Relaxed point defects in La6TeO12 (R-3)

Each is one defect in a periodic cell, named by the atoms that it adds and removes. Nearby atoms may have rearranged, and its site needn't be the most stable one. Unless it was free, the lattice is the bulk crystal's, which may come from another functional.

Ca in place of one La atom (CaLa17O36Te3, charge -1), loosely relaxed in r2SCAN:
57
Lattice="0 0 9.9281 5.1769 8.9667 0 -5.1769 8.9667 0" pbc="T T T"
La 0.826 3.696 0.166
La -2.383 6.388 0.175
La 1.562 7.842 0.171
O -1.367 4.259 0.72
O 2.18 5.656 0.703
O -0.796 8.021 0.709
O 3.568 9.318 1.058
O -4.054 10.17 1.071
O 0.492 16.357 1.06
O -1.119 10.745 2.244
O 1.602 11.591 2.243
O -0.49 13.528 2.238
O 0.798 3.946 2.596
O -2.161 6.303 2.599
O 1.362 7.689 2.596
La 2.391 5.562 3.134
La -0.839 8.257 3.144
La -1.556 4.1 3.175
Te -0.003 11.955 3.303
La 2.784 9.393 3.515
La -3.666 10.836 3.529
La 0.847 15.651 3.488
O -0.814 2.032 3.992
O 3.824 7.24 4.006
O -3.012 8.642 4.017
O 0.475 10.386 4.371
O -1.611 12.329 4.366
O 1.119 13.168 4.36
O -1.116 4.814 5.551
O 1.612 5.631 5.556
O -0.486 7.579 5.565
O 2.982 9.243 5.894
O -3.844 10.684 5.917
O 0.816 15.879 5.904
Ca -0.861 2.2 6.423
La 3.629 7.104 6.44
La -2.815 8.59 6.449
Te -0.002 5.992 6.623
La 0.862 9.706 6.787
La -2.457 12.364 6.79
La 1.603 13.784 6.782
O -1.371 10.249 7.34
O 2.214 11.625 7.321
O -0.802 13.968 7.326
O 0.506 4.462 7.715
O -1.609 6.364 7.69
O 1.122 7.217 7.676
O -0.474 1.566 8.867
O 4.065 7.743 8.869
O -3.558 8.592 8.878
O 0.806 9.923 9.225
O -2.181 12.277 9.228
O 1.382 13.67 9.211
La 2.436 11.528 9.704
La -0.829 14.218 9.729
La -1.555 10.096 9.752
Te 0.003 0.004 9.924

Ca in place of one La atom (CaLa17O36Te3, charge +1), loosely relaxed in r2SCAN:
57
Lattice="0 0 9.9281 5.1769 8.9667 0 -5.1769 8.9667 0" pbc="T T T"
La 0.791 3.722 0.151
La -2.394 6.375 0.192
La 1.557 7.862 0.163
O 2.148 5.666 0.74
O -0.802 8.009 0.727
O -1.392 4.253 0.759
O -3.988 10.186 0.999
O 3.633 9.372 1.114
O 0.526 16.385 1.068
O -1.026 10.764 2.18
O -0.443 13.528 2.242
O 1.712 11.591 2.304
O 0.8 3.902 2.62
O 1.458 7.779 2.633
O -2.104 6.231 2.668
La 2.403 5.583 3.142
La -0.772 8.234 3.14
La -1.508 4.125 3.215
La -3.339 10.829 3.251
Te 0.067 11.963 3.303
La 2.873 9.37 3.539
La 0.855 15.66 3.479
O 3.828 7.255 4.032
O -2.946 8.65 4.021
O 0.513 10.374 4.341
O -1.571 12.301 4.345
O 1.158 13.17 4.373
O -0.264 1.832 4.484
O 0.883 1.843 5.49
O -1.159 4.804 5.568
O 1.591 5.619 5.56
O -0.501 7.561 5.556
O 2.92 9.284 5.893
O 0.782 15.87 5.892
La -2.773 8.428 6.422
La 3.599 7.15 6.465
Te -0.026 5.983 6.622
Ca -1 2.257 6.703
La 0.793 9.718 6.76
La -2.494 12.437 6.751
La 1.537 13.773 6.79
O -1.545 10.275 7.191
O -0.896 13.956 7.294
O 2.097 11.631 7.367
O 0.447 4.431 7.703
O -1.655 6.391 7.666
O 1.089 7.196 7.683
O -3.598 8.586 8.817
O -0.5 1.579 8.88
O 4.023 7.755 8.907
O 0.745 9.918 9.187
O -2.223 12.279 9.175
O 1.338 13.686 9.225
La -1.588 10.08 9.668
La -0.871 14.212 9.742
La 2.354 11.553 9.769
Te -5.171 8.97 9.917

Ca in place of one La atom (CaLa17O36Te3, charge +3, atomic moments summing to 1.8 μB), loosely relaxed in r2SCAN:
57
Lattice="0 0 9.9281 5.1769 8.9667 0 -5.1769 8.9667 0" pbc="T T T"
Te -0.004 17.741 0.023
La 1.502 7.812 0.112
La 0.848 3.828 0.177
La -2.384 6.333 0.161
O -1.391 4.194 0.699
O 2.18 5.654 0.735
O -0.827 7.995 0.69
O -4.24 10.249 0.833
O 3.528 9.334 0.918
O 0.492 16.337 1.188
O -1.137 10.723 2.234
O 1.589 11.583 2.18
O -0.518 13.532 2.288
O 0.808 3.944 2.633
O -2.209 6.26 2.607
O 1.396 7.735 2.56
La -1.564 4.117 3.136
La -0.845 8.219 3.121
La 2.373 5.612 3.179
La 2.787 9.426 3.26
Te 0.004 11.935 3.296
La -3.56 10.833 3.39
La 0.805 15.65 3.525
O -3.033 8.647 4.028
O -0.781 1.941 4.184
O 3.742 7.456 4.192
O 0.567 10.347 4.321
O 1.139 13.137 4.345
O -1.592 12.255 4.383
O -1.125 4.9 5.497
O 1.628 5.666 5.567
O -0.473 7.648 5.556
O -3.878 10.792 5.815
O 0.796 15.826 5.941
Ca -0.716 2.738 6.391
La -2.842 8.522 6.426
Te 0 6.052 6.591
La 3.649 7.101 6.553
La 1.578 13.78 6.733
La 0.706 9.687 6.752
La -2.415 12.417 6.76
O -1.4 10.223 7.247
O 2.254 11.559 7.159
O -0.863 14.004 7.26
O 3.807 9.689 7.397
O 1.159 7.282 7.615
O 0.478 4.482 7.665
O -1.6 6.404 7.653
O -0.603 1.268 8.461
O -3.605 8.474 8.88
O 4.085 7.521 8.978
O 0.746 9.929 9.126
O 1.371 13.602 9.122
O -2.202 12.259 9.174
La -1.577 10.07 9.723
La 2.344 11.531 9.694
La -0.83 14.107 9.798

Ca in place of one La atom (CaLa17O36Te3, atomic moments summing to 0.9 μB), loosely relaxed in r2SCAN:
57
Lattice="0 0 9.9281 5.1769 8.9667 0 -5.1769 8.9667 0" pbc="T T T"
La 0.833 3.704 0.164
La -2.389 6.377 0.173
La 1.554 7.843 0.173
O -1.368 4.25 0.716
O 2.182 5.661 0.709
O -0.809 8.015 0.707
O 3.565 9.327 1.056
O -4.051 10.17 1.064
O 0.487 16.356 1.062
O 1.611 11.58 2.248
O -0.482 13.528 2.245
O -1.121 10.743 2.252
O 0.801 3.941 2.598
O -2.161 6.291 2.605
O 1.362 7.703 2.598
La 2.391 5.57 3.136
La -0.844 8.249 3.142
La -1.549 4.099 3.176
Te 0.002 11.951 3.306
La 2.785 9.394 3.485
La -3.637 10.835 3.489
La 0.839 15.648 3.483
O -0.792 2.02 4.028
O 3.816 7.254 4.03
O -3.018 8.642 4.036
O 0.488 10.383 4.376
O -1.608 12.324 4.369
O 1.125 13.163 4.359
O -1.121 4.82 5.553
O 1.613 5.633 5.556
O -0.486 7.582 5.567
O 3.016 9.264 5.934
O -3.846 10.704 5.916
O 0.818 15.855 5.912
La 3.617 7.116 6.444
Ca -0.833 2.223 6.477
La -2.808 8.551 6.46
Te 0 5.995 6.621
La 0.809 9.682 6.79
La -2.464 12.377 6.783
La 1.64 13.785 6.751
O -1.398 10.252 7.327
O 2.211 11.598 7.278
O -0.844 13.999 7.298
O 0.508 4.464 7.71
O -1.607 6.364 7.687
O 1.127 7.223 7.668
O -0.479 1.568 8.867
O 4.061 7.74 8.872
O -3.562 8.59 8.874
O 0.793 9.927 9.207
O -2.165 12.294 9.215
O 1.375 13.654 9.167
La 2.433 11.518 9.717
La -1.561 10.096 9.761
La -0.825 14.231 9.765
Te 0.002 0.003 9.923

Ca in place of one La atom (CaLa17O36Te3, charge +2, atomic moments summing to 0.9 μB), loosely relaxed in r2SCAN:
57
Lattice="0 0 9.9281 5.1769 8.9667 0 -5.1769 8.9667 0" pbc="T T T"
La 1.536 7.831 0.13
La 0.78 3.704 0.156
La -2.404 6.373 0.181
O -0.807 8 0.725
O -1.398 4.254 0.764
O 2.117 5.631 0.77
O -3.982 10.171 0.991
O 3.63 9.368 1.115
O 0.512 16.382 1.057
O -1.011 10.763 2.158
O 1.714 11.591 2.309
O -0.446 13.53 2.25
O 1.433 7.759 2.612
O 0.76 3.814 2.69
O -2.143 6.25 2.672
La -0.783 8.203 3.13
La -1.562 4.161 3.196
La 2.374 5.551 3.157
La -3.264 10.8 3.181
Te 0.068 11.963 3.3
La 2.81 9.336 3.458
La 0.816 15.675 3.476
O 3.787 7.246 4.021
O -2.972 8.677 4.037
O 0.509 10.357 4.32
O -1.575 12.276 4.334
O 1.15 13.165 4.379
O -0.189 1.893 4.649
O 0.906 1.887 5.515
O -0.488 7.53 5.537
O -1.154 4.767 5.576
O 1.597 5.592 5.553
O 3.031 9.404 5.842
O 0.776 15.894 5.888
La -2.719 8.387 6.439
La 3.623 7.182 6.458
Te -0.013 5.96 6.614
La 0.83 9.745 6.737
Ca -0.999 2.398 6.799
La -2.443 12.464 6.775
La 1.509 13.788 6.801
O -1.509 10.276 7.164
O -0.894 14.002 7.297
O 2.068 11.652 7.385
O 0.448 4.399 7.696
O -1.634 6.372 7.666
O 1.117 7.181 7.654
O -3.602 8.585 8.805
O -0.497 1.587 8.888
O 4.009 7.763 8.898
O 0.752 9.891 9.159
O -2.213 12.272 9.174
O 1.319 13.683 9.239
La -1.572 10.067 9.651
La 2.319 11.554 9.792
La -0.878 14.221 9.763
Te 5.176 8.966 9.904
